Relaxed structures: Im-3m Nb(110) on I4/mcm CuAl2(110)

11 cells of Nb(110) on 4 of CuAl2(110), with [1-15] along [1-13]; the film is strained by +0.4% and −4.2% in the plane and +3.0% along its normal. The learned potential PET-MAD placed the film on the substrate, for up to three pairs of terminations. DFT then relaxed up to 6 Å on each side of the interface, with the rest of the substrate held and the rest of the film rigid, and the same atoms of each slab alone.

The strained slab of Im-3m Nb(110) alone (Nb55), relaxed in r2SCAN+rVV10:
55
Lattice="7.1868 4.2355 0 -4.7912 8.4711 0 0 0 22.4" pbc="T T F"
Nb -0.278 0.639 6.458
Nb 1.9 2.949 6.458
Nb -0.931 3.334 6.458
Nb 4.078 5.26 6.458
Nb 1.247 5.645 6.458
Nb -1.584 6.03 6.458
Nb 3.425 7.955 6.458
Nb 0.594 8.34 6.458
Nb -2.238 8.725 6.458
Nb 2.771 10.65 6.458
Nb -0.06 11.035 6.458
Nb 0.811 1.794 8.79
Nb 5.82 3.72 8.79
Nb 2.989 4.105 8.79
Nb 0.157 4.49 8.79
Nb -2.674 4.875 8.79
Nb 5.167 6.415 8.79
Nb 2.335 6.8 8.79
Nb -0.496 7.185 8.79
Nb -3.327 7.57 8.79
Nb 1.682 9.495 8.79
Nb -1.149 9.88 8.79
Nb -0.278 0.639 11.197
Nb 1.9 2.949 11.197
Nb -0.931 3.334 11.197
Nb 4.078 5.26 11.197
Nb 1.247 5.644 11.197
Nb -1.585 6.03 11.197
Nb 3.424 7.955 11.197
Nb 0.593 8.34 11.197
Nb -2.238 8.725 11.197
Nb 2.771 10.65 11.197
Nb -0.06 11.035 11.197
Nb 0.81 1.794 13.596
Nb 5.819 3.719 13.596
Nb 2.988 4.104 13.596
Nb 0.157 4.489 13.596
Nb -2.675 4.874 13.596
Nb 5.166 6.414 13.596
Nb 2.334 6.799 13.596
Nb -0.497 7.184 13.596
Nb -3.328 7.569 13.596
Nb 1.681 9.495 13.596
Nb -1.15 9.88 13.596
Nb -0.277 0.636 15.882
Nb 1.901 2.946 15.882
Nb -0.93 3.331 15.882
Nb 4.078 5.256 15.882
Nb 1.247 5.641 15.882
Nb -1.584 6.026 15.882
Nb 3.425 7.952 15.882
Nb 0.594 8.337 15.882
Nb -2.237 8.722 15.882
Nb 2.772 10.647 15.882
Nb -0.059 11.032 15.882

The interface (Al48Cu24Nb55), relaxed in r2SCAN+rVV10:
127
Lattice="7.1868 4.2355 0 -4.7912 8.4711 0 0 0 35.84" pbc="T T F"
Al -0.008 0.748 6.672
Al -0.005 3.497 6.67
Al 4.786 3.498 6.67
Al -2.404 4.984 6.672
Al 2.387 4.984 6.672
Al -2.401 7.733 6.67
Al 2.391 7.733 6.67
Al -0.008 9.219 6.672
Al 2.391 2.121 7.921
Al -0.004 6.357 7.921
Al 4.787 6.357 7.921
Al 2.391 10.592 7.921
Cu -1.201 4.241 8.806
Cu 1.194 4.24 8.809
Cu 3.59 4.241 8.806
Cu 5.985 4.24 8.809
Cu -3.597 8.476 8.806
Cu -1.202 8.476 8.809
Cu 1.195 8.476 8.806
Cu 3.589 8.476 8.809
Al -0.005 2.123 9.51
Al -2.401 6.359 9.51
Al 2.39 6.359 9.51
Al -0.005 10.594 9.51
Al 2.393 3.469 10.903
Al -0.003 5.017 10.905
Al 4.788 5.017 10.905
Al -0.002 7.705 10.903
Al 4.789 7.704 10.903
Al -2.399 9.252 10.905
Al 2.392 9.252 10.905
Al 2.393 11.94 10.903
Al 0 2.118 12.23
Al -2.396 6.353 12.23
Al 2.396 6.353 12.23
Al 0 10.589 12.23
Cu -1.174 4.209 13.023
Cu 1.214 4.224 13.046
Cu 3.594 4.237 13.045
Cu 5.973 4.249 13.047
Cu -3.616 8.499 13.024
Cu -1.214 8.469 12.989
Cu 1.199 8.472 12.986
Cu 3.61 8.478 12.989
Al 0.004 6.354 13.738
Al 2.391 10.592 13.746
Al 2.395 2.121 13.806
Al 4.794 6.354 13.804
Al 2.44 7.648 15.019
Al -0.036 9.3 15.017
Al -2.376 4.964 15.097
Al -2.407 7.744 15.095
Al 0.003 0.726 15.225
Al 0.007 3.512 15.224
Al 4.797 3.546 15.251
Al 2.401 4.93 15.25
Al 0.058 6.255 16.428
Al 2.356 10.69 16.442
Al 2.395 2.143 16.515
Al 4.808 6.336 16.511
Cu 1.204 8.474 16.935
Cu -1.105 8.344 17.137
Cu 3.517 8.605 17.15
Cu -1.251 4.222 17.392
Cu -3.519 8.487 17.392
Cu 3.604 4.242 17.479
Cu 6.03 4.155 17.526
Cu 1.177 4.325 17.532
Al -2.381 6.355 17.492
Al 0.007 2.121 17.684
Al 2.469 6.516 17.706
Al -0.06 10.434 17.707
Nb -0.751 6.23 19.63
Nb 1.231 8.481 19.605
Nb 3.212 10.72 19.648
Nb 2.484 2.967 19.688
Nb 4.757 5.507 19.687
Nb 4.139 8.146 19.713
Nb -1.687 8.803 19.709
Nb 0.302 0.716 19.927
Nb -0.25 3.53 19.93
Nb 1.954 5.624 20.066
Nb 0.505 11.319 20.061
Nb -2.016 5.047 22.144
Nb 0.154 7.339 22.129
Nb -2.714 7.672 22.144
Nb 2.304 9.611 22.133
Nb 1.464 1.897 22.203
Nb 3.623 4.237 22.213
Nb 5.781 6.581 22.204
Nb 3.001 6.985 22.204
Nb -0.543 9.964 22.202
Nb 6.447 3.844 22.277
Nb 0.8 4.633 22.279
Nb 0.357 0.774 24.603
Nb 2.535 3.084 24.603
Nb -0.296 3.47 24.603
Nb 4.713 5.395 24.603
Nb 1.882 5.78 24.603
Nb -0.949 6.165 24.603
Nb 4.06 8.09 24.603
Nb 1.229 8.475 24.603
Nb -1.603 8.86 24.603
Nb 3.406 10.786 24.603
Nb 0.575 11.171 24.603
Nb 1.445 1.929 27.002
Nb 6.454 3.854 27.002
Nb 3.623 4.239 27.002
Nb 0.792 4.624 27.002
Nb -2.039 5.009 27.002
Nb 5.801 6.549 27.002
Nb 2.97 6.934 27.002
Nb 0.139 7.319 27.002
Nb -2.693 7.704 27.002
Nb 2.316 9.63 27.002
Nb -0.515 10.015 27.002
Nb 0.358 0.771 29.287
Nb 2.536 3.081 29.287
Nb -0.295 3.466 29.287
Nb 4.714 5.391 29.287
Nb 1.883 5.777 29.287
Nb -0.949 6.162 29.287
Nb 4.06 8.087 29.287
Nb 1.229 8.472 29.287
Nb -1.602 8.857 29.287
Nb 3.407 10.782 29.287
Nb 0.576 11.167 29.287
